Relaxed surfaces of W2Re3O2N8H5 (P1)

Miller indices refer to the conventional cell with roughly a = 4.9 Å, b = 7.5 Å, c = 5.2 Å, alpha = 90.0°, beta = 90.0°, gamma = 70.9°. A slab's termination, or an adsorbate's site, needn't be the most stable one. Unless it was free, the lattice is the bulk crystal's, which may come from another functional.

A (11-1) slab (30 H, 48 N, 12 O, 18 Re and 12 W atoms), relaxed in r2SCAN+rVV10 with the first 46 atoms held:
120
Lattice="7.1985 0 0 -3.3213 14.6287 0 0 0 25.2549" pbc="T T F"
N 0.243 4.989 10.842
N -1.417 12.303 10.842
H 6.661 2.075 10.857
W 1.737 6.398 10.942
H 5.001 9.389 10.857
W 0.077 13.712 10.942
N 3.733 6.335 11.307
N 2.073 13.649 11.307
N 1.953 0.439 11.512
H -0.544 4.789 11.52
N 0.292 7.753 11.512
H -2.204 12.104 11.52
W 3.416 1.869 11.638
W 1.756 9.183 11.638
N 5.395 1.774 11.993
N 3.734 9.088 11.993
H 1.189 0.275 12.178
N 1.97 3.198 12.208
H -0.472 7.59 12.178
N 0.31 10.513 12.208
Re 3.413 4.638 12.35
Re 1.753 11.953 12.35
N 5.404 4.506 12.673
N 3.744 11.821 12.673
H 1.213 3.058 12.888
N 1.952 5.926 12.933
H -0.448 10.372 12.888
N 0.291 13.241 12.933
Re 5.051 0.058 13.017
Re 3.39 7.372 13.017
O 5.431 7.279 13.361
O 3.771 14.594 13.361
N 3.602 1.374 13.607
N 1.941 8.688 13.607
Re 5.063 2.798 13.707
H 1.208 5.74 13.66
Re 3.403 10.112 13.707
H -0.453 13.054 13.66
O -0.093 2.718 14.051
O -1.754 10.032 14.051
H 2.852 1.195 14.328
N 3.633 4.109 14.313
H 1.192 8.509 14.328
N 1.972 11.423 14.313
W 5.127 5.518 14.413
W 3.466 12.832 14.413
H 6.534 1.971 5.712
H 2.862 12.601 5.88
N 3.185 13.396 6.415
H 4.747 7.856 6.47
N -0.371 1.77 6.662
N 4.864 8.692 7.023
W 7.187 0.009 7.464
N -1.421 14.473 7.698
H 2.77 2.857 7.895
N 0.312 7.097 7.887
H 3.473 11.593 7.965
W -1.64 9.875 8.115
W -0.063 2.868 8.229
N 4.431 11.458 8.284
N 5.821 4.217 8.409
N 0.266 9.972 8.425
N 1.955 2.683 8.474
H 2.768 5.533 8.545
H 4.853 4.226 8.727
Re -0.005 5.62 8.862
Re -1.622 12.892 8.9
N 2.021 5.366 9.209
N 0.299 12.715 9.204
N -3.19 14.136 9.394
Re 1.648 0.927 9.514
N -1.409 6.831 9.52
Re 0.023 8.237 9.526
O 3.692 0.839 9.895
O 2.066 8.154 9.925
N 0.201 2.261 10.125
N -1.487 9.534 10.099
Re -0.012 10.99 10.201
Re 1.692 3.658 10.265
H 5.205 6.637 10.352
O 3.724 3.593 10.584
O 2.036 10.914 10.593
H 2.852 13.819 10.609
N -0.07 5.443 14.752
N -1.706 12.825 14.791
H 2.838 3.897 14.963
N 3.695 6.893 15.007
H 1.203 11.248 14.973
N 1.996 14.169 14.994
W 6.804 0.949 15.126
W 5.179 8.308 15.112
N 1.632 0.929 15.478
N 0.069 8.244 15.588
H 1.234 14.013 15.649
N 5.342 2.293 15.68
H 2.935 6.738 15.673
N 3.727 9.612 15.714
Re -0.418 3.734 15.786
Re -2.001 11.06 15.791
N 1.633 3.612 16.057
H 4.623 2.166 16.387
N 5.37 5.043 16.422
Re -0.298 6.396 16.437
H 2.964 9.444 16.362
N -0.179 11.05 16.378
N 3.812 12.358 16.475
Re -1.986 13.875 16.507
N 7.068 0.49 17.099
O 1.543 6.259 17.079
N -1.672 7.788 17.1
Re -0.312 9.385 17.1
Re 1.209 1.942 17.16
H 4.725 4.793 17.164
H 3.07 12.217 17.155
N -0.248 3.249 17.744
W 1.276 4.454 17.73
O -0.722 13.906 17.703
H 4.782 7.64 17.774
O 2.218 2.996 18.576
O 0.429 9.211 18.646

A (111) slab (30 H, 48 N, 12 O, 18 Re and 12 W atoms), relaxed in r2SCAN+rVV10 with the first 44 atoms held:
120
Lattice="7.1749 0 0 3.3939 14.612 0 0 0 25.2099" pbc="T T F"
N 1.328 0.783 10.866
H 7.743 3.719 10.857
N 3.025 8.089 10.866
H 9.44 11.025 10.857
O 4.827 2.186 11.096
O 6.524 9.492 11.096
W 3.369 3.615 11.244
W 5.066 10.921 11.244
N 1.353 3.545 11.54
H 7.767 6.432 11.524
N 3.05 10.851 11.54
H 9.464 13.738 11.524
O 4.835 4.937 11.794
O 6.532 12.243 11.794
Re 3.36 6.39 11.932
Re 5.057 13.696 11.932
H 6.124 1.901 12.285
N 8.518 6.279 12.252
H 7.821 9.207 12.285
N 10.215 13.585 12.252
N 3.106 0.374 12.496
N 4.803 7.68 12.496
Re 1.686 1.821 12.587
Re 3.383 9.127 12.587
N 6.853 1.721 12.985
H 6.12 4.682 13.001
N 8.55 9.027 12.985
H 7.817 11.988 13.001
N 3.118 3.128 13.181
N 4.815 10.434 13.181
Re 1.691 4.56 13.281
Re 3.388 11.866 13.281
H 4.333 0.083 13.674
N 6.857 4.479 13.688
H 6.03 7.389 13.674
N 8.554 11.785 13.688
N 3.131 5.859 13.868
N 4.828 13.165 13.868
W 8.853 7.272 14.021
W 10.55 14.577 14.021
H 4.366 2.852 14.344
H 6.063 10.158 14.344
N 6.823 7.222 14.353
N 8.52 14.528 14.353
O 8.603 13.517 6.927
O 7.746 3.192 7.095
H 5.79 11.816 7.355
N 4.751 1.758 7.498
N 6.912 8.879 7.548
O 3.085 11.163 7.625
N 5.034 4.424 7.937
W 6.97 4.496 7.938
W 8.701 11.925 7.889
H 4.136 7.213 7.983
N 6.565 11.693 8.003
H 5.801 14.61 8.017
O 8.13 6.037 8.095
Re 6.785 7.337 8.546
Re 8.546 14.556 8.602
N 4.801 7.14 8.746
H 4.11 10.224 8.748
H 2.407 2.738 8.754
N 6.46 14.414 8.765
Re 5.085 2.623 9.012
N 6.476 1.034 9.123
Re 6.785 9.958 9.09
N 3.085 2.584 9.498
H 2.374 5.557 9.483
N 4.791 9.918 9.467
H 3.98 12.831 9.538
N 6.668 3.937 9.712
N 8.214 11.256 9.697
Re 5.145 5.408 9.789
Re 6.751 12.695 9.794
H 0.51 0.935 10.193
N 3.097 5.337 10.171
N 4.738 12.642 10.196
H 2.221 8.243 10.256
N 6.538 6.747 10.441
W 3.36 0.818 10.543
W 5.054 8.151 10.529
N 8.164 13.976 10.465
H 5.621 12.95 14.529
O 1.432 1.322 14.593
H 3.9 5.641 14.574
O 3.159 8.613 14.567
W 7.155 2.761 14.716
W 8.888 10.039 14.732
N 6.834 9.996 15.049
N 5.115 2.68 15.067
O 1.424 4.074 15.285
O 3.176 11.372 15.261
Re 7.118 5.547 15.446
Re 8.887 12.801 15.385
N 6.832 12.684 15.639
N 4.995 5.416 15.757
N 8.567 6.847 16.004
N 10.325 14.082 16.014
Re 5.425 0.866 16.079
H 2.788 1.166 16.097
Re 7.2 8.276 16.062
N 3.54 0.701 16.615
N 6.839 2.221 16.713
N 8.572 9.562 16.687
Re 7.201 11.043 16.742
H 3.842 13.779 16.694
Re 5.415 3.665 16.798
N 5.658 8.217 17.258
N 8.67 12.303 17.326
W 7.142 13.515 17.349
H 7.6 2.07 17.366
W 5.303 6.317 17.439
N 6.802 5.039 17.477
H 5.067 8.969 17.6
N 4.294 3.153 18.021
N 6.134 11.97 18.146
H 3.649 2.644 18.61
N 4.034 6.067 18.625
H 5.341 11.723 18.725
H 3.252 5.727 19.168

A (10-1) slab (15 H, 24 N, 6 O, 9 Re and 6 W atoms), relaxed in r2SCAN+rVV10 with the first 23 atoms held:
60
Lattice="7.1985 0 0 1.7289 7.3112 0 0 0 25.0625" pbc="T T F"
N 0.223 0.503 10.745
H 6.661 3.439 10.746
Re 3.413 6.404 10.843
N 5.404 6.441 11.19
N 1.97 5.069 11.402
H 6.677 0.684 11.474
W 3.416 3.629 11.532
N 5.395 3.713 11.89
N 1.953 2.31 12.1
H 8.411 5.269 12.067
W 3.398 0.846 12.242
N 5.394 0.964 12.593
H 1.189 2.483 12.764
N 3.633 6.87 12.822
Re 5.063 5.429 12.912
O 7.105 5.521 13.252
N 3.602 4.128 13.5
H 2.846 7.016 13.514
Re 5.051 2.689 13.606
O 7.092 2.771 13.953
N 3.613 1.377 14.218
H 2.852 4.313 14.219
Re 6.803 7.278 14.316
H 5.571 3.817 5.935
N 6.431 3.914 6.466
H 5.168 1.311 7.354
Re 7.276 5.274 7.522
N 1.99 5.638 7.716
N 6.074 1.331 7.815
W 7.265 2.923 8.029
N 1.994 2.842 8.34
H 4.445 7.198 8.463
W 8.837 7.3 8.77
N 1.94 0.095 9.086
N 7.394 6.006 9.392
Re 1.702 4.581 9.454
O 3.734 4.663 9.794
N 7.373 3.274 9.996
Re 1.654 1.837 10.115
H 6.646 6.135 10.144
O 3.685 1.9 10.478
N 7.085 0.016 14.677
H 2.818 1.599 14.912
N 5.363 5.935 14.897
W 6.827 4.512 15.01
N 1.648 4.657 15.411
H 4.606 6.146 15.544
N 5.342 3.201 15.577
W 6.799 1.755 15.716
N 1.662 1.997 15.8
N 5.377 0.404 16.337
H 4.609 3.332 16.272
Re 8.618 6.31 16.364
H 4.637 0.514 17.025
Re 1.351 3.26 17.023
N 7.222 5.012 17.025
O 2.799 6.549 17.353
N 7.063 2.368 17.59
H 6.503 5.181 17.726
O 2.695 3.424 18.111

A (001) slab (10 H, 16 N, 4 O, 6 Re and 4 W atoms), relaxed in r2SCAN+rVV10 with the first 20 atoms held:
40
Lattice="4.931 0 0 2.4467 7.0902 0 0 0 23.4934" pbc="T T F"
W 0.02 0.033 9.678
Re 2.477 1.393 9.666
Re 4.895 2.843 9.654
W 2.472 4.252 9.686
Re 4.889 5.669 9.654
N 1.66 0 10.874
N 4.096 1.436 10.874
O 1.624 2.831 10.895
N 4.099 4.252 10.871
O 6.552 5.669 10.892
H 4.094 1.438 12.599
H 4.116 4.232 12.598
H 4.151 7.081 12.599
H 1.642 2.78 12.676
H 6.554 5.652 12.673
N 4.121 1.407 13.656
N 1.659 2.807 13.703
N 4.091 4.232 13.653
N 6.581 5.653 13.7
N 4.117 7.075 13.655
H 1.699 0.014 7.414
H 4.072 1.457 7.413
H 4.103 4.244 7.41
H 1.624 2.801 7.457
H 6.539 5.663 7.451
N 1.646 0.006 8.427
N 4.102 1.422 8.428
N 4.077 4.251 8.425
N 1.639 2.83 8.471
N 6.565 5.675 8.464
W 0.036 0.007 14.92
Re 2.498 1.374 14.901
Re 4.911 2.827 14.89
W 2.484 4.226 14.928
Re 4.912 5.65 14.889
N 4.115 1.417 16.064
O 1.638 2.807 16.103
N 4.122 4.233 16.063
O 6.569 5.646 16.099
N 4.13 7.067 16.065
